Relaxed structures: Fm-3m NaI(110) on P-31m PbSb2O6(10-11)

4 cells of NaI(110) on 3 of PbSb2O6(10-11), with [1-1-2] along [2-1-1-3]; the film is strained by +2.0% and −4.2% in the plane and +1.3% along its normal. The learned potential PET-MAD placed the film on the substrate, for up to three pairs of terminations. DFT then relaxed up to 6 Å on each side of the interface, with the rest of the substrate held and the rest of the film rigid, and the same atoms of each slab alone.

The interface (32 I, 32 Na, 108 O, 18 Pb and 36 Sb atoms), relaxed in r2SCAN+rVV10:
226
Lattice="2.6566 7.0566 0 -13.2832 7.0566 0 0 0 51.2" pbc="T T F"
O -1.534 2.981 6.693
O -9.504 10.037 6.693
O -4.191 10.037 6.693
O -8.436 7.301 6.783
O -3.123 7.301 6.783
O 2.191 7.301 6.783
Sb -0.001 1.946 7.408
O -4.271 3.649 7.382
O 1.042 3.649 7.382
Sb -7.971 9.003 7.408
Sb -2.657 9.003 7.408
O -6.927 10.706 7.382
Pb -10.367 6.233 7.728
Pb -5.054 6.233 7.728
Pb 0.26 6.233 7.728
O -11.518 8.4 8.166
O -6.205 8.4 8.166
O -0.892 8.4 8.166
Sb -2.603 3.119 8.333
Sb -10.573 10.176 8.333
Sb -5.26 10.176 8.333
O -7.32 4.975 8.774
O -2.007 4.975 8.774
O -9.977 12.031 8.774
O -1 2.139 9.085
O -8.97 9.196 9.085
O -3.656 9.196 9.085
O -9.631 6.104 10.076
O -4.318 6.104 10.076
O 0.995 6.104 10.076
O -3.32 3.312 10.205
O -11.29 10.369 10.205
O -5.976 10.369 10.205
Sb -7.963 5.131 10.655
Sb -2.65 5.131 10.655
Sb -10.62 12.188 10.655
O -12.286 6.834 10.968
O -6.972 6.834 10.968
O -1.659 6.834 10.968
Pb 0.033 2.14 11.309
Pb -7.937 9.197 11.309
Pb -2.624 9.197 11.309
O -6.321 4.439 11.557
O -1.008 4.439 11.557
O -8.978 11.496 11.557
Sb -10.627 6.14 11.838
Sb -5.313 6.14 11.838
Sb 0 6.14 11.838
O -9.986 7.979 12.279
O -4.672 7.979 12.279
O 0.641 7.979 12.279
O -8.978 5.163 12.398
O -3.664 5.163 12.398
O 1.649 5.163 12.398
O -12.275 9.117 13.603
O -6.962 9.117 13.603
O -1.649 9.117 13.603
O -11.267 6.301 13.722
O -5.954 6.301 13.722
O -0.641 6.301 13.722
Sb -10.627 8.14 14.163
Sb -5.313 8.14 14.163
Sb 0 8.14 14.163
O -1.649 2.784 14.444
O -9.619 9.841 14.444
O -4.305 9.841 14.444
Pb -7.97 5.112 14.745
Pb -2.657 5.112 14.745
Pb -10.627 12.168 14.745
O -8.978 7.439 15.046
O -3.664 7.439 15.046
O 1.649 7.439 15.046
Sb 0 2.084 15.326
Sb -7.97 9.14 15.326
Sb -2.657 9.14 15.326
O -4.672 3.923 15.768
O 0.641 3.923 15.768
O -7.329 10.979 15.768
O -11.634 8.163 15.887
O -6.321 8.163 15.887
O -1.008 8.163 15.887
O -6.962 5.061 17.091
O -1.649 5.061 17.091
O -9.619 12.117 17.091
O -0.641 2.245 17.211
O -8.611 9.302 17.211
O -3.297 9.302 17.211
Sb -5.313 4.084 17.652
Sb 0 4.084 17.652
Sb -7.97 11.14 17.652
O -9.619 5.785 17.933
O -4.305 5.785 17.933
O 1.008 5.785 17.933
Pb -10.627 8.112 18.233
Pb -5.313 8.112 18.233
Pb 0 8.112 18.233
O -3.664 3.383 18.534
O -11.634 10.44 18.534
O -6.321 10.44 18.534
Sb -7.97 5.084 18.815
Sb -2.657 5.084 18.815
Sb -10.627 12.141 18.815
O -12.642 6.923 19.256
O -7.329 6.923 19.256
O -2.016 6.923 19.256
O -6.321 4.107 19.376
O -1.008 4.107 19.376
O -8.978 11.164 19.376
O -1.649 1.005 20.58
O -9.619 8.061 20.58
O -4.305 8.061 20.58
O -8.611 5.245 20.699
O -3.297 5.245 20.699
O -11.267 12.302 20.699
Sb 0 0.028 21.141
Sb -7.97 7.084 21.141
Sb -2.657 7.084 21.141
O -12.277 8.786 21.393
O -6.969 8.798 21.418
O -1.663 8.772 21.388
Pb -5.346 4.047 21.711
Pb -0.04 4.06 21.697
Pb -7.965 11.11 21.753
O -11.638 6.395 22.028
O -6.318 6.41 22.028
O -0.988 6.37 21.971
Sb -10.632 8.101 22.287
Sb -5.324 8.119 22.326
Sb -0.014 8.082 22.27
O -2.094 2.89 22.628
O -10.038 9.941 22.759
O -4.655 9.944 22.783
O -8.988 7.134 22.873
O -3.656 7.122 22.885
O 1.684 7.159 22.887
O -4.429 3.967 23.951
O 1.054 4.23 24.101
O -0.667 8.225 24.11
O -11.34 8.272 24.146
O -6.97 11.087 24.051
O -5.942 8.281 24.206
Sb -2.764 3.038 24.503
O -1.7 4.739 24.718
Sb -10.644 10.128 24.653
Sb -5.329 10.124 24.678
O -9.653 11.841 24.878
O -7.013 4.785 24.97
Pb -2.864 6.984 25.139
Pb -13.203 7.163 25.088
O -1.047 2.301 25.239
Pb -8.107 6.984 25.292
O -8.981 9.467 25.487
Sb -0.112 3.955 25.661
O -3.711 9.498 25.676
Sb -5.255 4.188 25.783
Sb -7.971 11.204 25.778
O -4.669 5.979 25.985
O -3.636 3.12 26.227
O -11.805 9.919 26.229
O -10.032 5.879 26.276
O -6.37 10.181 26.377
O -0.285 4.746 27.309
Na -5.001 9.27 28.003
I 1.034 7.912 28.429
I -9.526 11.265 28.398
Na 0.825 2.956 28.523
Na -1.453 6.035 28.635
Na -9.924 6.141 28.572
I -7.387 7.611 28.552
I -5.355 4.05 28.665
Na -3.228 2.422 30.648
I -3.328 7.627 30.601
Na 2.066 6.157 30.777
I -11.244 7.895 30.764
Na -8.551 9.484 30.839
Na -6.095 6.052 30.904
I -6.037 11.254 30.851
I -0.57 4.283 30.956
I -4.631 4.197 33.003
Na -4.614 9.506 33.019
I -9.951 11.338 33.042
Na 0.701 2.478 33.141
Na -9.961 6.009 33.069
Na -2.01 6.044 33.087
I 0.668 7.805 33.085
I -7.297 7.773 33.151
Na -3.31 2.484 35.376
I -0.653 4.248 35.376
Na -5.967 6.013 35.376
Na 2.003 6.013 35.376
I -11.28 7.777 35.376
I -3.31 7.777 35.376
Na -8.623 9.541 35.376
I -5.967 11.305 35.376
Na 0.675 2.484 37.66
I -4.638 4.248 37.66
Na -9.951 6.013 37.66
Na -1.982 6.013 37.66
I -7.295 7.777 37.66
I 0.675 7.777 37.66
Na -4.638 9.541 37.66
I -9.951 11.305 37.66
Na -3.31 2.484 39.945
I -0.653 4.248 39.945
Na -5.967 6.013 39.945
Na 2.003 6.013 39.945
I -11.28 7.777 39.945
I -3.31 7.777 39.945
Na -8.623 9.541 39.945
I -5.967 11.305 39.945
I -4.634 4.254 42.185
I -7.29 7.782 42.185
I 0.68 7.782 42.185
I -9.947 11.31 42.185
Na 0.685 2.487 42.32
Na -9.941 6.015 42.32
Na -1.972 6.015 42.32
Na -4.628 9.543 42.32
Na -3.306 2.493 44.291
Na -5.963 6.021 44.291
Na 2.007 6.021 44.291
Na -8.62 9.55 44.291
I -0.642 4.248 44.552
I -11.269 7.776 44.552
I -3.299 7.776 44.552
I -5.955 11.305 44.552

The strained slab of Fm-3m NaI(110) alone (32 I and 32 Na atoms), relaxed in r2SCAN+rVV10:
64
Lattice="2.6566 7.0566 0 -13.2832 7.0566 0 0 0 30.24" pbc="T T F"
I -4.626 4.245 7.093
I -7.282 7.773 7.093
I 0.687 7.773 7.093
I -9.939 11.302 7.093
Na 0.678 2.488 7.375
Na -9.949 6.017 7.375
Na -1.979 6.017 7.375
Na -4.636 9.545 7.375
Na -3.301 2.481 9.316
Na -5.958 6.009 9.316
Na 2.012 6.01 9.316
Na -8.615 9.538 9.316
I -0.648 4.251 9.482
I -11.274 7.779 9.482
I -3.305 7.779 9.482
I -5.961 11.308 9.482
Na 0.675 2.481 11.743
I -4.635 4.246 11.687
Na -9.952 6.01 11.743
Na -1.982 6.01 11.743
I -7.292 7.774 11.687
I 0.678 7.774 11.687
Na -4.638 9.538 11.743
I -9.948 11.303 11.687
Na -3.31 2.48 13.971
I -0.654 4.244 13.971
Na -5.967 6.008 13.971
Na 2.003 6.008 13.971
I -11.28 7.772 13.971
I -3.31 7.772 13.971
Na -8.624 9.536 13.971
I -5.967 11.3 13.971
Na 0.675 2.48 16.256
I -4.639 4.244 16.256
Na -9.952 6.008 16.256
Na -1.982 6.008 16.256
I -7.295 7.772 16.256
I 0.675 7.772 16.256
Na -4.639 9.536 16.256
I -9.952 11.3 16.256
Na -3.31 2.48 18.54
I -0.654 4.244 18.54
Na -5.967 6.008 18.54
Na 2.003 6.008 18.54
I -11.28 7.772 18.54
I -3.31 7.772 18.54
Na -8.624 9.536 18.54
I -5.967 11.3 18.54
I -4.634 4.249 20.781
I -7.291 7.777 20.781
I 0.679 7.777 20.781
I -9.947 11.306 20.781
Na 0.685 2.482 20.916
Na -9.942 6.01 20.916
Na -1.972 6.01 20.916
Na -4.629 9.539 20.916
Na -3.307 2.488 22.886
Na -5.963 6.017 22.886
Na 2.007 6.017 22.886
Na -8.62 9.545 22.886
I -0.642 4.243 23.147
I -11.269 7.772 23.147
I -3.299 7.772 23.147
I -5.956 11.3 23.147
